Relaxed structures from a DFT study of SiMe3Cl adsorbed on fluorinated wurtzite ZnO(10-10), with 11.9 F per nm²

They can include metastable forms and reference structures, such as a clean host or a free molecule. Learned potentials proposed many of the starting structures, and made any amorphous part.

A slab (C3ClF32H9O48SiZn64), relaxed in r2SCAN+rVV10 with the first 72 atoms held:
158
Lattice="12.9027 0 0 0 10.3924 0 0 0 34" pbc="T T F"
F 0.228 5.084 5
F 6.679 5.086 5.002
F 0.231 10.291 5
F 6.679 10.28 5.001
F 3.348 4.795 5.56
F 9.8 4.792 5.567
F 3.35 9.99 5.565
F 9.803 9.985 5.575
Zn 5.143 0.086 6.165
Zn 11.598 0.092 6.163
Zn 5.142 5.278 6.165
Zn 11.596 5.282 6.166
Zn 1.609 5.006 6.352
Zn 8.059 5.004 6.354
Zn 1.609 10.204 6.354
Zn 8.057 10.197 6.355
O 4.894 1.881 6.752
O 11.345 1.885 6.753
O 4.891 7.072 6.755
O 11.343 7.074 6.755
F 1.657 1.815 6.924
F 8.106 1.809 6.923
F 1.655 7.01 6.924
F 8.105 7.008 6.924
Zn 6.365 2.623 7.646
Zn 12.816 2.628 7.646
O 0.067 4.546 7.565
O 6.515 4.541 7.564
Zn 6.362 7.818 7.645
Zn 12.815 7.821 7.645
O 0.065 9.74 7.562
O 6.511 9.736 7.564
Zn 3.394 2.386 7.68
Zn 9.843 2.387 7.68
Zn 3.392 7.582 7.68
Zn 9.842 7.583 7.68
F 2.96 4.326 7.984
F 9.396 4.321 7.989
F 2.952 9.521 7.987
F 9.393 9.515 7.994
Zn 0.012 5.168 9.414
Zn 6.463 5.165 9.413
Zn 0.011 10.362 9.412
Zn 6.462 10.361 9.413
O 0.015 1.943 9.505
O 6.466 1.941 9.506
O 0.015 7.141 9.506
O 6.466 7.138 9.506
O 3.229 1.921 9.574
O 9.68 1.92 9.573
O 3.228 7.118 9.574
O 9.68 7.115 9.574
Zn 3.212 5.186 9.766
Zn 9.664 5.185 9.766
Zn 3.213 10.382 9.767
Zn 9.664 10.382 9.767
Zn 1.595 2.583 10.441
Zn 4.875 2.57 10.447
Zn 8.046 2.583 10.441
Zn 11.327 2.569 10.447
Zn 1.595 7.781 10.441
Zn 4.876 7.765 10.447
Zn 8.047 7.78 10.441
Zn 11.326 7.766 10.447
O 1.552 4.545 10.519
O 4.884 4.542 10.481
O 8.002 4.544 10.52
O 11.336 4.541 10.481
O 1.551 9.742 10.519
O 4.884 9.737 10.481
O 8.002 9.741 10.52
O 11.336 9.738 10.481
O 1.555 1.966 12.311
O 7.993 1.956 12.325
Zn 4.919 5.17 12.346
Zn 11.344 5.172 12.347
O 4.893 7.148 12.341
O 1.549 7.173 12.309
O 7.993 7.151 12.306
O 11.345 7.15 12.342
Zn 4.904 10.381 12.345
Zn 11.363 10.383 12.34
Zn 1.569 0.004 12.377
O 4.906 1.962 12.358
O 11.339 1.963 12.35
Zn 1.558 5.211 12.357
Zn 8.027 5.183 12.384
Zn 8.014 10.384 12.381
Zn 3.223 2.613 13.043
Zn 3.221 7.811 13.034
Zn 9.661 7.808 13.03
Zn 9.657 2.575 13.087
O 9.692 4.516 13.211
O 3.223 4.553 13.169
O 3.234 9.746 13.212
O 9.699 9.743 13.189
O 6.465 4.518 13.325
O 0.011 4.555 13.323
O 0.008 9.767 13.347
O 6.447 9.755 13.343
Zn 0.018 2.585 13.416
Zn 0.012 7.799 13.409
Zn 6.465 7.781 13.424
Zn 6.477 2.552 13.484
F 2.989 1.76 14.832
F 9.388 6.913 14.781
F 2.952 6.99 14.831
F 9.376 1.718 14.881
Zn 3.349 5.042 15.048
Zn 9.861 4.977 15.107
Zn 3.41 10.196 15.106
Zn 9.857 10.179 15.096
Zn 6.383 0.029 15.223
Zn 12.793 0.044 15.21
Zn 6.357 5.186 15.182
Zn 12.842 5.279 15.154
O 0.07 1.965 15.268
O 6.481 7.106 15.255
O 0.091 7.191 15.26
O 6.522 1.95 15.379
F 8.117 9.443 15.655
F 8.123 4.41 15.822
F 1.656 4.426 15.87
F 1.668 9.662 15.9
O 4.816 4.491 15.983
O 11.371 4.58 16.069
O 4.883 9.674 16.071
O 11.318 9.676 16.089
Zn 8.069 7.544 16.406
Zn 1.624 2.423 16.451
Zn 1.62 7.664 16.479
Zn 8.065 2.405 16.62
Zn 11.656 2.79 16.643
Zn 5.146 7.868 16.622
Zn 11.591 7.863 16.629
Zn 5.08 2.735 16.65
F 9.815 7.285 17.191
F 3.329 2.163 17.278
F 9.882 2.409 17.281
F 3.355 7.419 17.27
F 0.267 2.558 17.83
F 0.224 7.745 17.821
F 6.713 7.731 17.792
F 8.12 0.466 17.857
Cl 6.617 3.114 18.299
H 10.262 9.158 19.136
H 8.81 8.155 19.291
Si 8.262 0.174 19.492
H 6.078 9.465 19.545
C 9.309 9.051 19.657
H 10.111 1.765 19.825
H 5.911 0.786 19.975
C 6.534 10.292 20.092
H 8.57 2.547 20.195
C 9.126 1.614 20.27
H 9.535 8.895 20.716
H 6.543 10.023 21.151
H 9.272 1.394 21.332

A slab (C3ClF32H9O48SiZn64), relaxed in r2SCAN+rVV10 with the first 72 atoms held:
158
Lattice="12.9027 0 0 0 10.3924 0 0 0 34" pbc="T T F"
F 0.228 5.084 5
F 6.679 5.086 5.002
F 0.231 10.291 5
F 6.679 10.28 5.001
F 3.348 4.795 5.56
F 9.8 4.792 5.567
F 3.35 9.99 5.565
F 9.803 9.985 5.575
Zn 5.143 0.086 6.165
Zn 11.598 0.092 6.163
Zn 5.142 5.278 6.165
Zn 11.596 5.282 6.166
Zn 1.609 5.006 6.352
Zn 8.059 5.004 6.354
Zn 1.609 10.204 6.354
Zn 8.057 10.197 6.355
O 4.894 1.881 6.752
O 11.345 1.885 6.753
O 4.891 7.072 6.755
O 11.343 7.074 6.755
F 1.657 1.815 6.924
F 8.106 1.809 6.923
F 1.655 7.01 6.924
F 8.105 7.008 6.924
Zn 6.365 2.623 7.646
Zn 12.816 2.628 7.646
O 0.067 4.546 7.565
O 6.515 4.541 7.564
Zn 6.362 7.818 7.645
Zn 12.815 7.821 7.645
O 0.065 9.74 7.562
O 6.511 9.736 7.564
Zn 3.394 2.386 7.68
Zn 9.843 2.387 7.68
Zn 3.392 7.582 7.68
Zn 9.842 7.583 7.68
F 2.96 4.326 7.984
F 9.396 4.321 7.989
F 2.952 9.521 7.987
F 9.393 9.515 7.994
Zn 0.012 5.168 9.414
Zn 6.463 5.165 9.413
Zn 0.011 10.362 9.412
Zn 6.462 10.361 9.413
O 0.015 1.943 9.505
O 6.466 1.941 9.506
O 0.015 7.141 9.506
O 6.466 7.138 9.506
O 3.229 1.921 9.574
O 9.68 1.92 9.573
O 3.228 7.118 9.574
O 9.68 7.115 9.574
Zn 3.212 5.186 9.766
Zn 9.664 5.185 9.766
Zn 3.213 10.382 9.767
Zn 9.664 10.382 9.767
Zn 1.595 2.583 10.441
Zn 4.875 2.57 10.447
Zn 8.046 2.583 10.441
Zn 11.327 2.569 10.447
Zn 1.595 7.781 10.441
Zn 4.876 7.765 10.447
Zn 8.047 7.78 10.441
Zn 11.326 7.766 10.447
O 1.552 4.545 10.519
O 4.884 4.542 10.481
O 8.002 4.544 10.52
O 11.336 4.541 10.481
O 1.551 9.742 10.519
O 4.884 9.737 10.481
O 8.002 9.741 10.52
O 11.336 9.738 10.481
O 1.546 1.966 12.31
O 4.896 1.95 12.342
O 8.009 1.971 12.315
O 11.336 1.962 12.35
Zn 4.903 5.179 12.344
O 11.344 7.144 12.344
O 1.558 7.159 12.312
O 4.896 7.152 12.339
O 7.999 7.153 12.31
Zn 4.906 10.367 12.347
Zn 11.347 10.378 12.345
Zn 1.572 0.004 12.366
Zn 8.014 0.007 12.37
Zn 1.562 5.197 12.375
Zn 8.021 5.189 12.379
Zn 11.349 5.167 12.356
Zn 3.217 2.6 13.037
Zn 3.219 7.8 13.046
Zn 9.668 2.619 13.079
Zn 9.669 7.787 13.053
O 3.233 4.537 13.203
O 9.68 4.557 13.239
O 3.233 9.739 13.211
O 9.675 9.727 13.184
O 0.01 4.554 13.34
O 6.454 4.55 13.339
O 0.013 9.742 13.303
O 6.462 9.74 13.338
Zn 0.01 2.59 13.426
Zn 6.468 2.58 13.422
Zn 0.011 7.775 13.427
Zn 6.469 7.767 13.423
F 9.412 1.71 14.841
F 2.969 1.766 14.833
F 3.075 6.939 14.844
F 9.37 6.984 14.857
Zn 3.4 4.953 15.096
Zn 9.829 5.053 15.149
Zn 9.814 10.144 15.083
Zn 3.377 10.208 15.101
Zn 6.35 0.033 15.186
Zn 12.826 0.016 15.155
Zn 6.345 5.221 15.197
Zn 12.794 5.264 15.204
O 0.079 1.926 15.265
O 6.521 1.948 15.269
O 6.478 7.144 15.277
O 0.128 7.159 15.264
F 1.661 4.417 15.884
F 8.1 4.405 15.881
F 1.662 9.602 15.894
F 8.097 9.591 15.9
O 11.336 9.598 15.938
O 11.331 4.414 15.995
O 4.873 4.463 16.076
O 4.857 9.713 16.067
Zn 1.673 7.559 16.406
Zn 1.606 2.425 16.462
Zn 8.066 2.411 16.469
Zn 7.979 7.61 16.506
Zn 11.582 2.647 16.625
Zn 5.09 7.91 16.631
Zn 5.137 2.671 16.659
Zn 11.714 8.023 16.888
F 3.335 2.2 17.274
F 9.799 2.18 17.274
F 3.35 7.397 17.307
Cl 9.802 7.025 17.726
F 0.213 2.49 17.823
F 6.68 2.496 17.825
F 6.584 7.78 17.847
F 0.383 7.471 17.86
F 11.82 9.59 18.638
H 1.652 0.49 18.695
H 2.008 9.163 18.985
C 1.585 10.069 19.422
Si 12.736 9.822 19.981
H 12.167 1.815 20.114
H 2.216 10.352 20.269
H 12.874 7.418 20.476
C 12.038 0.952 20.77
H 10.972 0.836 20.979
C 12.517 8.299 21.012
H 11.467 8.144 21.267
H 12.542 1.171 21.714
H 0.175 8.377 21.947
